Relaxed point defects in InAl3N4 (Pmn21)

Each is one defect in a periodic cell, named by the atoms that it adds and removes. Nearby atoms may have rearranged, and its site needn't be the most stable one. Unless it was free, the lattice is the bulk crystal's, which may come from another functional.

F in place of one N atom (Al24FIn8N31, charge +2), relaxed in r2SCAN:
64
Lattice="6.4174 5.5467 -5.1781 6.4174 -5.5467 -5.1781 -6.4174 5.5467 -5.1781" pbc="T T T"
N 6.426 4.667 -13.352
Al 4.82 3.695 -12.929
Al 8.024 3.68 -12.932
N 6.425 1.099 -11.033
N 1.775 3.605 -11.034
N 4.688 3.61 -11.046
N 8.164 3.608 -11.05
N 1.755 9.158 -11.047
N 3.218 6.418 -10.761
N 3.214 0.87 -10.748
N 9.638 0.873 -10.749
In 6.429 4.636 -10.358
Al 1.616 1.856 -10.341
Al 4.803 1.872 -10.337
Al 8.048 1.872 -10.338
Al 3.236 4.556 -10.348
Al 1.631 7.42 -10.345
N 3.214 -1.155 -8.459
N -1.446 1.935 -8.45
N 4.957 1.93 -8.455
N 7.895 1.931 -8.457
N 3.248 4.428 -8.452
N -1.483 7.481 -8.455
N 1.478 7.455 -8.455
N 9.633 -1.131 -8.448
N 1.482 1.912 -8.448
N 6.432 4.675 -8.17
F -0.155 4.751 -8.156
N 6.423 -0.882 -8.118
Al 4.798 -1.908 -7.767
Al 8.053 -1.896 -7.765
In 3.252 0.849 -7.771
In 9.62 0.887 -7.771
Al 6.428 1.023 -7.767
Al 8.005 3.675 -7.751
In -3.221 6.456 -7.752
Al 0.009 0.982 -7.738
Al 1.893 3.498 -7.669
Al -1.768 3.579 -7.707
Al 4.869 3.676 -7.749
In 3.23 6.458 -7.749
Al -0.012 6.728 -7.699
N 6.428 -4.416 -5.853
N 4.656 -1.944 -5.861
N 0.009 1.124 -5.856
N 6.423 1.148 -5.85
N -1.721 3.623 -5.864
N 1.746 3.622 -5.852
N 4.676 3.615 -5.87
N 3.214 0.87 -5.585
In 6.421 -0.912 -5.506
Al 4.821 -3.688 -5.162
Al 3.196 -0.994 -5.165
Al 1.611 1.845 -5.153
Al -1.596 1.853 -5.162
Al 4.798 1.876 -5.166
Al -3.21 4.552 -5.166
Al 3.234 4.563 -5.152
In 6.427 4.638 -5.186
In 0.007 4.63 -5.131
N 3.199 -1.118 -3.271
N -1.458 1.915 -3.281
N 1.471 1.924 -3.276
Al 0.007 0.99 -2.571

F in place of one N atom (Al24FIn8N31), loosely relaxed in r2SCAN:
64
Lattice="6.4174 5.5467 -5.1781 6.4174 -5.5467 -5.1781 -6.4174 5.5467 -5.1781" pbc="T T T"
N 6.415 4.609 -13.353
In 3.233 6.457 -12.961
Al 4.805 3.658 -12.93
Al 8.048 3.662 -12.937
N 1.767 3.693 -11.153
N 6.412 1.14 -11.022
N 4.672 3.608 -11.04
N 8.184 3.6 -11.047
N 1.748 9.159 -11.038
N 3.185 0.881 -10.798
N 9.645 0.873 -10.753
N 3.218 6.432 -10.769
Al 1.624 1.918 -10.647
Al 3.218 4.571 -10.374
In 6.432 4.594 -10.35
Al 4.785 1.861 -10.322
Al 8.033 1.863 -10.337
Al 1.615 7.415 -10.344
F 1.111 2.548 -8.988
N 3.242 -1.175 -8.454
N 9.645 -1.122 -8.479
N 7.874 1.905 -8.452
N 3.204 4.421 -8.469
N -1.452 7.485 -8.454
N 1.477 7.46 -8.454
N -1.363 1.88 -8.427
N 4.883 1.879 -8.436
N 6.416 -0.881 -8.194
N 6.413 4.633 -8.172
N -0.02 4.721 -8.156
Al 4.831 -1.877 -7.751
Al 8.025 -1.844 -7.83
Al 6.383 0.979 -7.758
Al 4.8 3.63 -7.76
In 3.228 6.47 -7.768
Al 0.065 0.876 -7.665
In 2.983 0.901 -7.74
Al -1.577 3.648 -7.745
Al 8.017 3.643 -7.743
Al 1.6 3.826 -7.733
Al -0.003 6.573 -7.737
N 6.426 -4.444 -5.898
N 4.709 -1.954 -5.853
N 6.429 1.135 -5.866
N -1.742 3.613 -5.868
N 1.737 3.617 -5.881
N 4.676 3.607 -5.877
N -0.012 1.1 -5.805
N 3.255 0.836 -5.464
Al 4.846 -3.692 -5.153
Al 3.237 -1.026 -5.156
In 6.431 -0.887 -5.193
Al 1.639 1.838 -5.19
Al -1.613 1.874 -5.154
Al 4.82 1.86 -5.166
Al -3.208 4.549 -5.153
Al 3.227 4.549 -5.179
In -0.018 4.649 -5.186
In 6.421 4.622 -5.185
N 3.22 -1.203 -3.262
N -1.456 1.919 -3.276
N 1.472 1.923 -3.281
In 3.239 0.859 -2.687
Al 0 0.963 -2.617

F in place of one N atom (Al24FIn8N31, charge +1, atomic moments summing to 0.6 μB), loosely relaxed in r2SCAN:
64
Lattice="6.4174 5.5467 -5.1781 6.4174 -5.5467 -5.1781 -6.4174 5.5467 -5.1781" pbc="T T T"
N 6.417 4.643 -13.365
Al 4.8 3.662 -12.928
Al 8.032 3.665 -12.932
N 1.743 3.659 -11.083
N 6.405 1.126 -11.029
N 4.67 3.615 -11.04
N 8.166 3.606 -11.046
N 1.743 9.158 -11.041
N 3.18 0.881 -10.762
N 9.627 0.867 -10.758
N 3.214 6.426 -10.766
Al 1.613 1.893 -10.603
Al 3.212 4.566 -10.361
Al 4.792 1.867 -10.333
Al 8.02 1.863 -10.344
In 6.426 4.608 -10.343
Al 1.611 7.415 -10.34
F 1.224 2.285 -8.748
N 3.23 -1.177 -8.457
N 9.628 -1.126 -8.461
N 7.868 1.92 -8.459
N 3.195 4.413 -8.461
N 1.467 7.466 -8.452
N -1.423 1.904 -8.444
N 4.914 1.902 -8.445
N -1.461 7.483 -8.446
N 6.414 -0.88 -8.172
N 6.408 4.648 -8.166
N -0.021 4.696 -8.176
Al 4.832 -1.892 -7.75
Al 8.017 -1.856 -7.789
In 9.61 0.909 -7.779
Al 6.404 0.987 -7.753
Al 4.801 3.649 -7.752
In 3.221 6.474 -7.771
In 3.192 0.834 -7.697
Al -0.082 0.883 -7.68
Al -1.597 3.661 -7.744
Al 8.011 3.655 -7.745
Al 1.592 3.864 -7.718
Al -0.006 6.563 -7.743
N 6.412 -4.434 -5.872
N 4.682 -1.949 -5.86
N 6.421 1.135 -5.862
N -1.744 3.616 -5.867
N 1.734 3.604 -5.886
N 4.666 3.609 -5.87
N 0.003 1.119 -5.845
N 3.241 0.847 -5.487
Al 4.811 -3.688 -5.163
In 6.403 -0.888 -5.2
Al -1.618 1.878 -5.161
Al 1.63 1.85 -5.167
Al 4.824 1.872 -5.153
Al -3.214 4.544 -5.162
Al 3.215 4.547 -5.168
In -0.019 4.642 -5.169
In 6.415 4.618 -5.202
Al 3.216 -1.029 -5.147
N 3.21 -1.172 -3.257
N -1.456 1.915 -3.282
N 1.466 1.923 -3.268
In 3.229 0.874 -2.649
Al -0.005 0.97 -2.599
